Relaxed surfaces of Ge7SbTe6 (R-3)

Miller indices refer to the conventional cell with roughly a = 10.5 Å, c = 24.5 Å. A slab's termination, or an adsorbate's site, needn't be the most stable one. Unless it was free, the lattice is the bulk crystal's, which may come from another functional.

A (0001) slab (28 Ge, 4 Sb and 24 Te atoms), relaxed in r2SCAN+rVV10:
56
Lattice="10.4674 0 0 -5.2337 9.065 0 0 0 27.6557" pbc="T T F"
Sb 0 0 7.128
Te 6.735 1.295 7.262
Te 2.988 2.585 7.262
Te -0.763 3.895 7.276
Te 5.978 5.185 7.262
Te 2.242 6.457 7.276
Te -1.479 7.778 7.276
Ge 2.154 0.409 8.694
Ge 9.036 1.661 8.694
Ge 5.234 3.022 8.738
Ge 4.511 6.995 8.694
Ge 1.472 4.28 8.777
Ge -2.263 5.651 8.777
Ge 0.792 8.2 8.777
Ge 4.434 0.866 10.609
Ge 7.5 3.407 10.609
Ge 3.766 4.792 10.609
Ge 0.726 2.073 10.703
Ge 0 6.043 10.653
Ge -3.801 7.4 10.703
Ge 3.075 8.657 10.703
Te 6.708 1.286 12.116
Te 2.994 2.613 12.116
Te -0.747 3.881 12.131
Te 5.999 5.166 12.116
Te 2.247 6.478 12.131
Te -1.5 7.772 12.131
Sb 0 0 12.26
Sb 0 6.043 15.396
Te 4.468 0.877 15.54
Te 0.747 2.163 15.525
Te 7.474 3.431 15.54
Te 3.76 4.757 15.54
Te -3.734 7.337 15.525
Te 2.987 8.631 15.525
Ge 0 0 17.003
Ge 6.701 1.252 17.047
Ge 2.967 2.636 17.047
Ge -0.726 3.97 16.953
Ge 6.033 5.178 17.047
Ge 2.159 6.451 16.953
Ge -1.433 7.709 16.953
Ge 2.263 0.393 18.879
Ge 8.995 1.764 18.879
Ge 5.234 3.022 18.917
Ge 4.442 6.908 18.879
Ge 1.432 4.383 18.962
Ge -2.154 5.634 18.962
Ge 0.722 8.114 18.962
Te 4.489 0.858 20.394
Te 0.763 2.148 20.38
Te 7.479 3.458 20.394
Te 3.733 4.748 20.394
Te -3.755 7.33 20.38
Te 2.992 8.652 20.38
Sb 0 6.043 20.528
